Relaxed surfaces of Ca3SbP (Pm-3m)

Miller indices refer to the conventional cell with roughly a = 5.4 Å. A slab's termination, or an adsorbate's site, needn't be the most stable one. Unless it was free, the lattice is the bulk crystal's, which may come from another functional.

A (110) slab (12 Ca, 4 P and 4 Sb atoms), relaxed in r2SCAN+rVV10 with the first 8 atoms held:
20
Lattice="5.3535 0 0 0 7.571 0 0 0 30.162" pbc="T T F"
Sb 0 0 13.188
Ca 0 3.785 13.188
P 2.677 3.785 13.188
Ca 2.677 1.893 15.081
Ca 2.677 5.678 15.081
Ca 0 0 16.974
P 2.677 0 16.974
Sb 0 3.785 16.974
Ca 2.677 2.577 8.348
P 2.677 0.019 9.212
Ca 0 0.07 9.77
Sb 0 3.533 9.802
Ca 2.677 5.288 10.863
Ca 2.677 1.427 11.697
Ca 2.677 5.213 18.465
Ca 2.677 1.503 19.299
Ca 0 3.855 20.392
Sb 0 7.319 20.36
P 2.677 3.804 20.95
Ca 2.677 6.362 21.814

A (110) slab (12 Ca, 4 P and 4 Sb atoms), relaxed in r2SCAN+rVV10 with the first 10 atoms held:
20
Lattice="5.3535 0 0 0 7.571 0 0 0 28.2692" pbc="T T F"
Sb 0 0 11.295
Ca 0 3.785 11.295
P 2.677 3.785 11.295
Ca 2.677 1.893 13.188
Ca 2.677 5.678 13.188
Ca 0 0 15.081
P 2.677 0 15.081
Sb 0 3.785 15.081
Ca 2.677 1.893 16.974
Ca 2.677 5.678 16.974
Ca 0 0 7.189
P 2.677 0 7.239
Sb 0 3.785 8.154
Ca 2.677 1.945 9.176
Ca 2.677 5.626 9.176
Ca 0 3.785 18.427
Sb 0 0 18.879
P 2.677 3.785 19.019
Ca 2.677 1.714 20.733
Ca 2.677 5.857 20.733

A (100) slab (18 Ca, 6 P and 6 Sb atoms), relaxed in r2SCAN+rVV10 with the first 14 atoms held:
30
Lattice="5.3535 0 0 0 10.707 0 0 0 31.0805" pbc="T T F"
Sb 0 0 12.864
Ca 2.677 2.677 12.864
Sb 0 5.354 12.864
Ca 2.677 8.03 12.864
Ca 2.677 0 15.54
Ca 0 2.677 15.54
P 2.677 2.677 15.54
Ca 2.677 5.354 15.54
Ca 0 8.03 15.54
P 2.677 8.03 15.54
Sb 0 0 18.217
Ca 2.677 2.677 18.217
Sb 0 5.354 18.217
Ca 2.677 8.03 18.217
Ca 2.677 3.648 7.494
Sb 0 5.05 8.076
Ca 0 7.671 9.757
P 2.677 2.548 10.049
P 2.677 8.13 10.081
Ca 2.677 5.403 10.314
Ca 0 2.968 10.412
Ca 2.677 10.677 10.805
Ca 2.677 5.323 20.276
Ca 0 8.321 20.668
Ca 2.677 0.049 20.766
P 2.677 2.777 21
P 2.677 7.901 21.031
Ca 0 2.318 21.324
Sb 0 10.404 23.005
Ca 2.677 9.001 23.586

A (210) slab (18 Ca, 6 P and 6 Sb atoms), relaxed in r2SCAN+rVV10 with the first 10 atoms held:
30
Lattice="5.3535 0 0 0 11.9708 0 0 0 28.1879" pbc="T T F"
Ca 2.677 0 12.298
Ca 0 5.985 12.298
P 2.677 5.985 12.298
Ca 2.677 3.591 13.495
Sb 0 9.577 13.495
Ca 0 1.197 14.692
P 2.677 1.197 14.692
Ca 2.677 7.182 14.692
Sb 0 4.788 15.89
Ca 2.677 10.774 15.89
P 2.677 3.707 7.402
Ca 0 4.31 7.417
Ca 2.677 8.603 7.97
Sb 0 7.275 9.089
Ca 2.677 1.663 9.217
Ca 2.677 5.29 9.648
P 2.677 10.776 9.607
Ca 0 10.749 10.272
Sb 0 2.115 11.228
Ca 2.677 8.594 11.508
Ca 2.677 2.886 16.856
P 2.677 8.36 17.114
Ca 0 8.51 17.273
Sb 0 11.849 17.9
Ca 2.677 5.915 18.405
Ca 2.677 0.661 19.428
P 2.677 3.319 19.575
Ca 0 3.954 19.728
Ca 2.677 8.766 19.891
Sb 0 7.097 20.095

A (310) slab (42 Ca, 14 P and 14 Sb atoms), relaxed in r2SCAN+rVV10 with the first 26 atoms held:
70
Lattice="10.707 0 0 0 16.9293 0 0 0 26.8705" pbc="T T F"
Ca 0 5.079 11.742
P 2.677 5.079 11.742
Ca 5.354 5.079 11.742
P 8.03 5.079 11.742
Sb 0 13.543 11.742
Sb 5.354 13.543 11.742
Ca 2.677 2.539 12.589
Ca 8.03 2.539 12.589
Ca 2.677 11.004 12.589
Ca 8.03 11.004 12.589
Ca 0 0 13.435
P 2.677 0 13.435
Ca 5.354 0 13.435
P 8.03 0 13.435
Sb 0 8.465 13.435
Sb 5.354 8.465 13.435
Ca 2.677 5.925 14.282
Ca 8.03 5.925 14.282
Ca 2.677 14.39 14.282
Ca 8.03 14.39 14.282
Sb 0 3.386 15.128
Sb 5.354 3.386 15.128
Ca 0 11.85 15.128
P 2.677 11.85 15.128
Ca 5.354 11.85 15.128
P 8.03 11.85 15.128
Ca 2.677 8.277 7.82
P 8.03 15.253 8.269
P 2.677 15.412 8.31
Ca 2.677 1.158 8.689
Ca 5.421 15.607 8.747
Ca 10.64 15.607 8.747
Sb 0.216 6.735 8.905
Sb 5.138 6.735 8.905
Ca 2.677 4.864 9.082
Ca 8.03 3.804 9.292
Ca 2.677 12.855 9.503
Ca 8.03 12.979 9.741
P 2.677 10.181 9.821
P 8.03 10.242 9.899
Ca 8.03 7.447 10.163
Sb 5.357 1.734 10.334
Sb 10.703 1.734 10.334
Ca 5.403 9.74 10.3
Ca 10.657 9.74 10.3
Ca 8.03 16.658 10.644
Ca 2.677 15.632 11.127
Ca 2.677 7.714 11.257
Ca 8.03 9.215 15.613
Ca 8.03 1.298 15.743
Ca 2.677 0.271 16.226
Sb 0.004 15.195 16.536
Sb 5.35 15.195 16.536
Ca 0.05 7.19 16.571
Ca 5.304 7.19 16.571
Ca 2.677 9.482 16.707
P 2.677 6.687 16.972
P 8.03 6.748 17.049
Ca 2.677 3.951 17.13
Ca 8.03 4.075 17.368
Ca 2.677 13.125 17.578
Ca 8.03 12.065 17.788
Sb 5.569 10.194 17.965
Sb 10.491 10.194 17.965
Ca 0.067 1.322 18.123
Ca 5.286 1.322 18.123
Ca 8.03 15.771 18.181
P 8.03 1.518 18.56
P 2.677 1.676 18.602
Ca 8.03 8.652 19.05
